Relaxed structures: P63/mmc Nb4AlC3(0001) on P63mc CdS(0001)A

7 cells of Nb4AlC3(0001) on 4 of CdS(0001)A, with [41-50] along [11-20]; the film is strained by +0.0% and +0.0% in the plane and +0.1% along its normal. The learned potential PET-MAD placed the film on the substrate, for up to three pairs of terminations. DFT then relaxed up to 6 Å on each side of the interface, with the rest of the substrate held and the rest of the film rigid, and the same atoms of each slab alone.

The interface (7 Al, 21 C, 28 Cd, 28 Nb and 28 S atoms), relaxed in r2SCAN+rVV10:
112
Lattice="8.2985 0 0 -4.1492 7.1867 0 0 0 48" pbc="T T F"
Cd -0.062 2.398 7.301
S 4.138 4.802 8.233
S 1.906 1.29 8.598
S 6.316 1.287 8.597
S -0.014 4.655 8.598
Cd 4.098 2.542 9.257
Cd 2.188 5.937 9.257
Cd -2.219 5.955 9.273
Cd -0.033 2.427 10.002
S 4.149 2.393 11.867
S -2.072 5.99 11.877
S 2.072 5.99 11.87
S 0.002 2.389 12.375
Cd 2.075 1.198 12.793
Cd 6.224 1.198 12.793
Cd 0 4.791 12.793
Cd 4.149 4.791 12.793
S 2.075 1.198 15.333
S 6.224 1.198 15.333
S 0 4.791 15.333
S 4.149 4.791 15.333
Cd 0 2.396 16.173
Cd 4.149 2.396 16.173
Cd -2.075 5.989 16.173
Cd 2.075 5.989 16.173
S 0 2.396 18.714
S 4.149 2.396 18.714
S -2.075 5.989 18.714
S 2.075 5.989 18.714
Cd 2.075 1.198 19.553
Cd 6.224 1.198 19.553
Cd 0 4.791 19.553
Cd 4.149 4.791 19.553
S 2.075 1.198 22.094
S 6.224 1.198 22.094
S 0 4.791 22.094
S 4.149 4.791 22.094
Cd 0 2.396 22.934
Cd 4.149 2.396 22.934
Cd -2.075 5.989 22.934
Cd 2.075 5.989 22.934
S -0.04 2.201 25.496
S 4.165 2.345 25.467
S 1.984 5.978 25.487
S -2.056 6.053 25.454
Cd -0.068 4.708 26.346
Cd 4.149 4.827 26.255
Cd 2.121 1.225 26.424
Cd 6.146 1.134 26.514
Cd -2.365 5.003 28.519
Cd 0.038 3.185 28.646
Cd 2.97 4.166 28.62
S 7.806 0.041 29.244
S 2.413 1.064 29.189
S 5.457 2.121 29.206
S 0.689 6.117 29.266
Nb 6.025 0.363 30.928
Nb 0.691 1.375 30.995
Nb 3.638 2.411 30.985
Nb -1.086 6.514 30.966
Nb -1.735 3.419 31.082
Nb 1.247 4.481 31.081
Nb 4.229 5.528 31.05
C 7.794 0.015 32.243
C 2.467 1.038 32.221
C 5.4 2.06 32.229
C 0.064 3.096 32.229
C 3.037 4.13 32.214
C -2.296 5.156 32.212
C 0.662 6.188 32.241
Nb 4.236 0.704 33.502
Nb 7.196 1.72 33.52
Nb 1.846 2.764 33.521
Nb 4.798 3.799 33.517
Nb -0.537 4.806 33.523
Nb 2.446 5.83 33.52
Nb -2.875 6.844 33.513
C 0.675 1.383 34.845
C 6.008 0.356 34.852
C 3.635 2.408 34.854
C -1.7 3.43 34.851
C 1.259 4.458 34.851
C 4.227 5.491 34.852
C -1.105 6.515 34.853
Nb 7.786 0.006 36.18
Nb 2.451 1.033 36.18
Nb 5.414 2.06 36.18
Nb 0.08 3.087 36.18
Nb 3.044 4.113 36.18
Nb -2.291 5.14 36.18
Nb 0.673 6.167 36.18
C 4.229 0.691 37.48
C 7.193 1.718 37.48
C 1.858 2.744 37.48
C 4.822 3.771 37.48
C -0.513 4.797 37.48
C 2.451 5.824 37.48
C -2.884 6.851 37.48
Nb 6.007 0.349 38.654
Nb 0.672 1.376 38.654
Nb 3.636 2.402 38.654
Nb -1.699 3.429 38.654
Nb 1.265 4.456 38.654
Nb 4.229 5.482 38.654
Nb -1.106 6.509 38.654
Al 7.792 0.016 40.861
Al 2.458 1.042 40.861
Al 5.421 2.069 40.861
Al 0.087 3.096 40.861
Al 3.05 4.122 40.861
Al -2.284 5.149 40.861
Al 0.679 6.176 40.861

The strained slab of P63/mmc Nb4AlC3(0001) alone (7 Al, 21 C and 28 Nb atoms), relaxed in r2SCAN+rVV10:
56
Lattice="8.2985 0 0 -4.1492 7.1867 0 0 0 23.04" pbc="T T F"
Nb 5.89 0.073 6.629
Nb 0.555 1.1 6.629
Nb 3.519 2.126 6.629
Nb -1.816 3.153 6.629
Nb 1.148 4.18 6.629
Nb 4.112 5.207 6.629
Nb -1.223 6.233 6.629
C 2.328 0.761 7.755
C 5.292 1.788 7.755
C -0.043 2.815 7.755
C 2.921 3.841 7.755
C -2.414 4.868 7.755
C 0.55 5.895 7.755
C 3.514 6.921 7.755
Nb 4.103 0.418 9.079
Nb 7.067 1.445 9.079
Nb 1.732 2.471 9.079
Nb 4.696 3.498 9.079
Nb -0.639 4.525 9.079
Nb 2.325 5.551 9.079
Nb -3.01 6.578 9.079
C 5.885 0.077 10.421
C 0.551 1.104 10.421
C 3.514 2.131 10.421
C -1.82 3.157 10.421
C 1.143 4.184 10.421
C 4.107 5.211 10.421
C -1.228 6.237 10.421
Nb 2.324 0.762 11.742
Nb 5.287 1.789 11.742
Nb -0.047 2.816 11.742
Nb 2.917 3.842 11.742
Nb -2.418 4.869 11.742
Nb 0.546 5.896 11.742
Nb 3.509 6.922 11.742
C 4.102 0.42 13.042
C 7.066 1.447 13.042
C 1.731 2.473 13.042
C 4.695 3.5 13.042
C -0.64 4.527 13.042
C 2.324 5.553 13.042
C -3.011 6.58 13.042
Nb 5.88 0.078 14.217
Nb 0.545 1.105 14.217
Nb 3.509 2.131 14.217
Nb 6.473 3.158 14.217
Nb 1.138 4.185 14.217
Nb 4.102 5.211 14.217
Nb -1.233 6.238 14.217
Al 2.33 0.771 16.424
Al 5.294 1.798 16.424
Al -0.041 2.825 16.424
Al 2.923 3.851 16.424
Al -2.411 4.878 16.424
Al 0.552 5.905 16.424
Al 3.516 6.931 16.424

The interface (7 Al, 21 C, 28 Cd, 28 Nb and 28 S atoms), relaxed in r2SCAN+rVV10:
112
Lattice="8.2985 0 0 -4.1492 7.1867 0 0 0 48" pbc="T T F"
S 2.058 1.144 6.995
S -0.062 4.819 6.998
S 4.183 4.824 6.999
Cd 0.375 2.621 7.98
Cd 3.745 2.622 7.976
Cd 2.059 5.546 7.975
Cd -2.087 5.992 7.957
S -0.014 2.397 10.47
S 4.146 2.396 10.467
S -2.083 5.993 10.521
S 2.067 5.999 10.466
Cd 2.066 1.191 11.303
Cd 6.214 1.201 11.302
Cd -0.017 4.802 11.302
Cd 4.15 4.799 11.302
S 2.075 1.198 13.844
S 6.224 1.198 13.844
S 0 4.791 13.844
S 4.149 4.791 13.844
Cd 0 2.396 14.683
Cd 4.149 2.396 14.683
Cd -2.075 5.989 14.683
Cd 2.075 5.989 14.683
S 0 2.396 17.224
S 4.149 2.396 17.224
S -2.075 5.989 17.224
S 2.075 5.989 17.224
Cd 2.075 1.198 18.064
Cd 6.224 1.198 18.064
Cd 0 4.791 18.064
Cd 4.149 4.791 18.064
S 2.075 1.198 20.604
S 6.224 1.198 20.604
S 0 4.791 20.604
S 4.149 4.791 20.604
Cd 0 2.396 21.444
Cd 4.149 2.396 21.444
Cd -2.075 5.989 21.444
Cd 2.075 5.989 21.444
S 0 2.396 23.985
S 4.149 2.396 23.985
S -2.075 5.989 23.985
S 2.075 5.989 23.985
Cd 2.105 1.179 24.786
Cd 6.192 1.174 24.79
Cd 0.007 4.845 24.81
Cd 4.134 4.791 24.911
S 6.169 1.021 27.287
S 2.031 1.198 27.336
S 0.063 5.051 27.335
S 4.219 4.645 27.449
Cd -0.079 2.522 27.468
Cd 4.083 2.214 28.52
Cd 2.256 5.885 28.523
Cd -2.155 6.103 28.518
S -1.587 3.268 29.536
Nb 2.52 0.829 31.158
Nb 5.489 1.881 31.204
Nb 0.118 2.869 31.232
Nb 3.09 3.918 31.169
Nb 0.761 5.971 31.185
Nb 3.728 6.961 31.173
Nb -2.193 4.92 31.253
C 4.26 0.457 32.332
C 1.969 2.541 32.335
C 2.516 5.629 32.341
C 7.273 1.493 32.356
C 4.869 3.558 32.352
C -0.431 4.588 32.367
C -2.829 6.677 32.363
Nb 6.069 0.138 33.638
Nb 3.707 2.186 33.647
Nb 1.335 4.245 33.646
Nb 4.287 5.269 33.643
Nb 0.748 1.17 33.653
Nb -1.636 3.21 33.689
Nb -1.046 6.291 33.655
C 2.521 0.818 34.995
C 5.487 1.845 35.002
C 0.152 2.877 35.001
C 3.119 3.898 34.996
C -2.223 4.927 34.999
C 0.742 5.952 34.992
C 3.705 6.983 34.989
Nb 4.299 0.475 36.32
Nb 7.262 1.502 36.32
Nb 1.928 2.529 36.32
Nb 4.891 3.555 36.32
Nb -0.443 4.582 36.32
Nb 2.52 5.609 36.32
Nb -2.814 6.635 36.32
C 6.077 0.133 37.62
C 0.742 1.16 37.62
C 3.706 2.186 37.62
C -1.629 3.213 37.62
C 1.335 4.24 37.62
C 4.299 5.266 37.62
C -1.036 6.293 37.62
Nb 2.52 0.818 38.794
Nb 5.484 1.845 38.794
Nb 0.149 2.871 38.794
Nb 3.113 3.898 38.794
Nb -2.222 4.925 38.794
Nb 0.742 5.951 38.794
Nb 3.705 6.978 38.794
Al 4.305 0.485 41.001
Al 7.269 1.511 41.001
Al 1.934 2.538 41.001
Al 4.898 3.565 41.001
Al -0.437 4.591 41.001
Al 2.527 5.618 41.001
Al -2.808 6.645 41.001

The interface (7 Al, 21 C, 28 Cd, 28 Nb and 28 S atoms), relaxed in r2SCAN+rVV10:
112
Lattice="8.2985 0 0 -4.1492 7.1867 0 0 0 48" pbc="T T F"
S 2.058 1.144 7.117
S -0.062 4.819 7.119
S 4.183 4.824 7.121
Cd 0.375 2.621 8.102
Cd 3.745 2.622 8.097
Cd 2.059 5.546 8.097
Cd -2.087 5.992 8.078
S -0.014 2.397 10.592
S 4.146 2.396 10.589
S -2.083 5.993 10.643
S 2.067 5.999 10.588
Cd 2.066 1.191 11.425
Cd 6.214 1.201 11.424
Cd -0.017 4.802 11.424
Cd 4.15 4.799 11.424
S 2.075 1.198 13.965
S 6.224 1.198 13.965
S 0 4.791 13.965
S 4.149 4.791 13.965
Cd 0 2.396 14.805
Cd 4.149 2.396 14.805
Cd -2.075 5.989 14.805
Cd 2.075 5.989 14.805
S 0 2.396 17.346
S 4.149 2.396 17.346
S -2.075 5.989 17.346
S 2.075 5.989 17.346
Cd 2.075 1.198 18.185
Cd 6.224 1.198 18.185
Cd 0 4.791 18.185
Cd 4.149 4.791 18.185
S 2.075 1.198 20.726
S 6.224 1.198 20.726
S 0 4.791 20.726
S 4.149 4.791 20.726
Cd 0 2.396 21.566
Cd 4.149 2.396 21.566
Cd -2.075 5.989 21.566
Cd 2.075 5.989 21.566
S 0 2.396 24.106
S 4.149 2.396 24.106
S -2.075 5.989 24.106
S 2.075 5.989 24.106
Cd 2.105 1.181 24.928
Cd 6.191 1.184 24.922
Cd -0.001 4.825 24.926
Cd 4.148 4.792 24.981
S 2.187 1.121 27.464
S 6.165 1.057 27.453
S 4.136 4.725 27.505
S -0.061 4.808 27.458
Cd 0.009 2.323 27.607
Cd 4.216 2.372 28.599
Cd 2.061 5.848 28.569
Cd -2.15 5.945 28.591
S -0.015 2.226 30.381
Al 0.788 0.114 31.118
Al 6.06 2.596 31.116
Al 1.387 3.96 31.148
Al 4.103 4.622 31.107
Al 3.519 1.595 31.162
Al -1.206 5.624 31.165
Al 1.798 6.661 31.157
Nb -0.023 2.226 33.277
Nb -2.412 4.268 33.346
Nb 2.368 0.182 33.359
Nb 5.317 1.182 33.353
Nb 2.942 3.279 33.362
Nb 0.562 5.317 33.365
Nb 3.557 6.326 33.355
C 7.114 0.873 34.527
C 1.734 1.9 34.528
C -0.616 3.912 34.53
C 4.719 2.904 34.561
C 2.347 4.974 34.567
C -2.971 5.993 34.562
C -0.018 7.019 34.573
Nb 0.571 0.519 35.832
Nb 3.538 1.537 35.843
Nb 6.507 2.561 35.831
Nb 1.161 3.587 35.836
Nb -1.209 5.642 35.843
Nb 1.76 6.669 35.843
Nb 4.129 4.617 35.858
C 2.349 0.17 37.172
C 5.313 1.197 37.172
C -0.022 2.224 37.172
C 2.942 3.25 37.172
C -2.393 4.277 37.172
C 0.571 5.304 37.172
C 3.535 6.33 37.172
Nb 7.091 0.858 38.468
Nb 1.757 1.885 38.468
Nb 4.721 2.911 38.468
Nb -0.614 3.938 38.468
Nb 2.35 4.965 38.468
Nb -2.985 5.991 38.468
Nb -0.021 7.018 38.468
C 0.57 0.513 39.842
C 3.534 1.54 39.842
C 6.498 2.566 39.842
C 1.163 3.593 39.842
C 4.127 4.62 39.842
C -1.208 5.646 39.842
C 1.756 6.673 39.842
Nb 2.348 0.171 40.951
Nb 5.312 1.198 40.951
Nb -0.023 2.224 40.951
Nb 2.941 3.251 40.951
Nb -2.394 4.278 40.951
Nb 0.57 5.304 40.951
Nb 3.534 6.331 40.951

The strained slab of P63/mmc Nb4AlC3(0001) alone (7 Al, 21 C and 28 Nb atoms), relaxed in r2SCAN+rVV10:
56
Lattice="8.2985 0 0 -4.1492 7.1867 0 0 0 23.04" pbc="T T F"
Al 0.555 0.471 6.59
Al 3.519 1.498 6.591
Al 6.483 2.523 6.591
Al 1.149 3.549 6.591
Al 4.113 4.575 6.591
Al -1.222 5.603 6.591
Al 1.742 6.631 6.59
Nb 2.345 0.13 8.818
Nb 5.309 1.157 8.818
Nb -0.026 2.184 8.818
Nb 2.938 3.21 8.819
Nb -2.397 4.237 8.818
Nb 0.567 5.264 8.818
Nb 3.531 6.29 8.818
C 7.088 0.815 10.018
C 1.753 1.842 10.018
C 4.717 2.868 10.018
C -0.618 3.895 10.018
C 2.346 4.922 10.018
C -2.989 5.948 10.018
C -0.025 6.975 10.018
Nb 0.579 0.466 11.312
Nb 3.543 1.493 11.312
Nb 6.507 2.52 11.312
Nb 1.172 3.547 11.312
Nb 4.136 4.573 11.312
Nb -1.199 5.6 11.312
Nb 1.765 6.626 11.312
C 2.347 0.126 12.647
C 5.311 1.152 12.647
C -0.024 2.179 12.647
C 2.94 3.206 12.647
C -2.395 4.232 12.647
C 0.569 5.259 12.647
C 3.533 6.286 12.647
Nb 7.089 0.813 13.942
Nb 1.755 1.84 13.942
Nb 4.719 2.867 13.942
Nb -0.616 3.893 13.942
Nb 2.348 4.92 13.942
Nb -2.987 5.947 13.942
Nb -0.023 6.973 13.942
C 0.568 0.468 15.317
C 3.532 1.495 15.317
C 6.495 2.522 15.317
C 1.161 3.548 15.317
C 4.125 4.575 15.317
C -1.21 5.602 15.317
C 1.754 6.628 15.317
Nb 2.346 0.126 16.426
Nb 5.31 1.153 16.426
Nb -0.025 2.18 16.426
Nb 2.939 3.206 16.426
Nb -2.396 4.233 16.426
Nb 0.568 5.26 16.426
Nb 3.531 6.286 16.426
